Relaxed structures: Fm-3m Ag(100) on P21/c La2SiO5(010)

15 cells of Ag(100) on 2 of La2SiO5(010), with [01-2] along [100]; the film is strained by +1.7% and −3.0% in the plane and +0.9% along its normal. The learned potential PET-MAD placed the film on the substrate, for up to three pairs of terminations. DFT then relaxed up to 6 Å on each side of the interface, with the rest of the substrate held and the rest of the film rigid, and the same atoms of each slab alone.

The interface (Ag90La40O100Si20), relaxed in r2SCAN+rVV10:
250
Lattice="-2.962 8.7938 0 -14.0234 0 0 0 0 44.8" pbc="T T F"
O -14.304 3.738 7.076
O -7.292 3.738 7.076
O -14.206 1.078 7.863
O -7.194 1.078 7.863
O -12.997 7.808 7.873
O -5.986 7.808 7.873
La -15.125 8.633 7.92
La -8.114 8.633 7.92
La -13.105 5.48 8.123
La -6.093 5.48 8.123
Si -14.403 2.646 8.231
Si -7.391 2.646 8.231
O -15.271 6.298 8.308
O -8.259 6.298 8.308
O -10.758 5.423 8.661
O -3.746 5.423 8.661
O -8.732 2.623 9.229
O -1.72 2.623 9.229
O -13.217 3.132 9.288
O -6.206 3.132 9.288
Si -9.469 6.111 9.378
Si -2.457 6.111 9.378
La -8.865 0.142 9.556
La -1.853 0.142 9.556
O -11.228 0.94 9.677
O -4.216 0.94 9.677
O -9.674 7.703 9.79
O -2.663 7.703 9.79
La -10.927 3.392 10.069
La -3.915 3.392 10.069
O -9.116 5.214 10.678
O -2.104 5.214 10.678
O -12.694 5.254 10.714
O -5.683 5.254 10.714
La -14.498 3.397 11.436
La -7.487 3.397 11.436
La -12.448 0.075 11.621
La -5.437 0.075 11.621
O -7.677 0.999 11.597
O -0.666 0.999 11.597
O -13.076 7.767 11.573
O -6.064 7.767 11.573
O -12.306 2.571 12.049
O -5.294 2.571 12.049
Si -12.902 6.204 11.994
Si -5.89 6.204 11.994
O -9.832 3.191 12.313
O -2.82 3.191 12.313
O -14.154 5.59 12.852
O -7.142 5.59 12.852
O -11.675 6.218 13.102
O -4.664 6.218 13.102
Si -11.109 2.626 13.156
Si -4.097 2.626 13.156
O -16.326 7.8 13.52
O -9.314 7.8 13.52
La -11.579 8.693 13.507
La -4.567 8.693 13.507
O -10.912 1.05 13.565
O -3.9 1.05 13.565
La -9.478 5.372 13.726
La -2.466 5.372 13.726
O -11.347 3.582 14.428
O -4.335 3.582 14.428
O -14.853 3.582 14.467
O -7.841 3.582 14.467
La -12.984 5.372 15.168
La -5.972 5.372 15.168
O -7.406 1.05 15.329
O -0.394 1.05 15.329
O -12.82 7.8 15.374
O -5.808 7.8 15.374
La -15.085 8.693 15.387
La -8.073 8.693 15.387
Si -14.614 2.626 15.738
Si -7.603 2.626 15.738
O -15.181 6.218 15.792
O -8.17 6.218 15.792
O -10.648 5.59 16.042
O -3.637 5.59 16.042
O -13.349 3.204 16.603
O -6.337 3.204 16.603
O -8.816 2.575 16.853
O -1.804 2.575 16.853
Si -9.383 6.167 16.907
Si -2.371 6.167 16.907
La -8.912 0.101 17.258
La -1.9 0.101 17.258
O -11.177 0.994 17.271
O -4.165 0.994 17.271
O -16.591 7.744 17.316
O -9.579 7.744 17.316
La -11.013 3.422 17.477
La -4.002 3.422 17.477
O -12.65 5.212 18.217
O -9.144 5.212 18.178
O -5.638 5.212 18.217
O -2.132 5.212 18.178
La -14.519 3.422 18.919
La -7.508 3.422 18.919
La -12.418 0.101 19.138
La -5.406 0.101 19.138
O -7.671 0.994 19.125
O -0.659 0.994 19.125
O -13.085 7.744 19.08
O -6.074 7.744 19.08
O -12.322 2.575 19.543
O -5.31 2.575 19.543
Si -12.888 6.167 19.489
Si -5.877 6.167 19.489
O -9.843 3.204 19.793
O -2.831 3.204 19.793
O -14.168 5.605 20.334
O -7.161 5.61 20.328
O -11.689 6.219 20.604
O -4.678 6.218 20.601
Si -11.098 2.599 20.656
Si -4.086 2.596 20.653
O -16.332 7.785 21.027
O -9.327 7.788 21.025
La -11.561 8.715 21.019
La -4.544 8.713 21.025
O -10.918 1.032 21.086
O -3.906 1.031 21.087
La -9.504 5.381 21.201
La -2.485 5.384 21.2
O -14.833 3.56 21.909
O -11.296 3.561 21.933
O -7.825 3.56 21.881
O -4.285 3.55 21.937
La -13.051 5.371 22.577
La -6.051 5.388 22.559
O -14.29 1.073 22.827
O -7.265 1.079 22.812
O -12.787 7.803 22.941
O -5.79 7.827 22.948
La -15.108 8.634 23.039
La -8.105 8.641 23.037
Si -14.529 2.662 23.223
Si -7.527 2.668 23.199
O -8.257 6.189 23.31
O -3.778 5.677 23.408
O -15.266 6.154 23.364
O -10.772 5.602 23.509
O -13.261 3.352 23.983
O -6.275 3.377 23.967
O -8.791 2.478 24.202
O -1.768 2.491 24.237
Si -9.498 6.128 24.409
Si -2.547 6.154 24.387
La -3.94 3.272 24.537
La -10.931 3.269 24.606
La -8.864 0.147 24.696
La -1.86 0.155 24.71
O -11.033 0.994 24.7
O -4.045 0.992 24.752
O -9.714 7.672 24.873
O -2.69 7.702 24.859
O -9.29 5.008 25.538
O -2.574 5.04 25.543
Ag -7.326 4.701 27.332
Ag -4.459 1.702 27.441
Ag -15.802 7.695 27.38
Ag -10.16 7.651 27.441
Ag -12.88 1.811 27.482
Ag -7.275 1.793 27.48
Ag -12.916 4.689 27.473
Ag -4.544 4.699 27.524
Ag -1.647 4.667 27.517
Ag -12.988 7.55 27.526
Ag -7.336 7.601 27.461
Ag -10.086 1.698 27.556
Ag -1.649 1.75 27.601
Ag -10.171 4.677 27.584
Ag -4.588 7.591 27.623
Ag -11.468 0.248 29.533
Ag -8.63 0.281 29.517
Ag -5.839 0.269 29.505
Ag -0.206 0.288 29.547
Ag -11.5 3.21 29.544
Ag -8.679 3.247 29.52
Ag -5.895 3.199 29.481
Ag -3.1 3.23 29.527
Ag -14.377 6.149 29.531
Ag -5.976 6.1 29.532
Ag -11.54 6.166 29.548
Ag -8.743 6.167 29.517
Ag -3.119 6.16 29.549
Ag -3.056 0.288 29.567
Ag -14.304 3.25 29.554
Ag -10.067 1.744 31.594
Ag -1.659 1.749 31.608
Ag -12.872 1.763 31.604
Ag -7.264 1.754 31.59
Ag -4.473 1.756 31.601
Ag -12.924 4.698 31.611
Ag -10.119 4.682 31.606
Ag -7.321 4.678 31.605
Ag -4.522 4.674 31.599
Ag -1.716 4.682 31.618
Ag -15.787 7.618 31.636
Ag -12.983 7.617 31.601
Ag -10.176 7.622 31.616
Ag -7.377 7.612 31.616
Ag -4.574 7.605 31.598
Ag -11.449 0.287 33.683
Ag -8.644 0.287 33.683
Ag -5.84 0.287 33.683
Ag -3.035 0.287 33.683
Ag -0.23 0.287 33.683
Ag -14.306 3.218 33.683
Ag -11.501 3.218 33.683
Ag -8.697 3.218 33.683
Ag -5.892 3.218 33.683
Ag -3.087 3.218 33.683
Ag -14.358 6.149 33.683
Ag -11.554 6.149 33.683
Ag -8.749 6.149 33.683
Ag -5.944 6.149 33.683
Ag -3.14 6.149 33.683
Ag -12.883 1.751 35.749
Ag -10.078 1.751 35.749
Ag -7.274 1.751 35.749
Ag -4.469 1.751 35.749
Ag -1.664 1.751 35.749
Ag -12.935 4.682 35.749
Ag -10.131 4.682 35.749
Ag -7.326 4.682 35.749
Ag -4.521 4.682 35.749
Ag -1.717 4.682 35.749
Ag -15.792 7.613 35.749
Ag -12.988 7.613 35.749
Ag -10.183 7.613 35.749
Ag -7.378 7.613 35.749
Ag -4.574 7.613 35.749
Ag -11.455 0.287 37.776
Ag -8.651 0.287 37.776
Ag -5.846 0.287 37.776
Ag -3.041 0.287 37.776
Ag -0.236 0.287 37.776
Ag -14.312 3.218 37.776
Ag -11.508 3.218 37.776
Ag -8.703 3.218 37.776
Ag -5.898 3.218 37.776
Ag -3.094 3.218 37.776
Ag -14.365 6.149 37.776
Ag -11.56 6.149 37.776
Ag -8.755 6.149 37.776
Ag -5.951 6.149 37.776
Ag -3.146 6.149 37.776

The strained slab of Fm-3m Ag(100) alone (Ag90), relaxed in r2SCAN+rVV10:
90
Lattice="-2.962 8.7938 0 -14.0234 0 0 0 0 24" pbc="T T F"
Ag -12.872 1.762 6.876
Ag -10.067 1.762 6.876
Ag -7.262 1.762 6.876
Ag -4.458 1.762 6.876
Ag -1.653 1.762 6.876
Ag -12.924 4.694 6.876
Ag -10.119 4.694 6.876
Ag -7.315 4.694 6.876
Ag -4.51 4.694 6.876
Ag -1.705 4.694 6.876
Ag -15.781 7.625 6.876
Ag -12.976 7.625 6.876
Ag -10.172 7.625 6.876
Ag -7.367 7.625 6.876
Ag -4.562 7.625 6.876
Ag -11.442 0.296 8.904
Ag -8.638 0.296 8.904
Ag -5.833 0.296 8.904
Ag -3.028 0.296 8.904
Ag -0.224 0.296 8.904
Ag -14.299 3.227 8.904
Ag -11.495 3.227 8.904
Ag -8.69 3.227 8.904
Ag -5.885 3.227 8.904
Ag -3.081 3.227 8.904
Ag -14.352 6.158 8.903
Ag -11.547 6.158 8.904
Ag -8.742 6.158 8.904
Ag -5.938 6.158 8.904
Ag -3.133 6.158 8.904
Ag -12.87 1.761 10.969
Ag -10.065 1.761 10.969
Ag -7.26 1.761 10.969
Ag -4.456 1.761 10.969
Ag -1.651 1.761 10.969
Ag -12.922 4.692 10.969
Ag -10.117 4.692 10.969
Ag -7.313 4.692 10.969
Ag -4.508 4.692 10.969
Ag -1.703 4.692 10.969
Ag -15.779 7.623 10.969
Ag -12.975 7.623 10.969
Ag -10.17 7.623 10.969
Ag -7.365 7.623 10.969
Ag -4.561 7.623 10.969
Ag -11.44 0.295 13.031
Ag -8.635 0.295 13.031
Ag -5.831 0.295 13.031
Ag -3.026 0.295 13.031
Ag -0.221 0.295 13.031
Ag -14.297 3.226 13.031
Ag -11.492 3.226 13.031
Ag -8.688 3.226 13.031
Ag -5.883 3.226 13.031
Ag -3.078 3.226 13.031
Ag -14.349 6.158 13.031
Ag -11.545 6.158 13.031
Ag -8.74 6.158 13.031
Ag -5.935 6.158 13.031
Ag -3.131 6.158 13.031
Ag -12.874 1.759 15.097
Ag -10.069 1.759 15.097
Ag -7.264 1.759 15.097
Ag -4.46 1.759 15.097
Ag -1.655 1.759 15.097
Ag -12.926 4.69 15.097
Ag -10.122 4.69 15.097
Ag -7.317 4.69 15.097
Ag -4.512 4.69 15.097
Ag -1.708 4.69 15.097
Ag -15.783 7.622 15.097
Ag -12.979 7.622 15.097
Ag -10.174 7.622 15.097
Ag -7.369 7.622 15.097
Ag -4.565 7.622 15.097
Ag -11.446 0.295 17.124
Ag -8.642 0.295 17.124
Ag -5.837 0.295 17.124
Ag -3.032 0.295 17.124
Ag -0.227 0.295 17.124
Ag -14.303 3.226 17.124
Ag -11.499 3.226 17.124
Ag -8.694 3.226 17.124
Ag -5.889 3.226 17.124
Ag -3.085 3.226 17.124
Ag -14.356 6.158 17.124
Ag -11.551 6.158 17.124
Ag -8.746 6.158 17.124
Ag -5.942 6.158 17.124
Ag -3.137 6.158 17.124
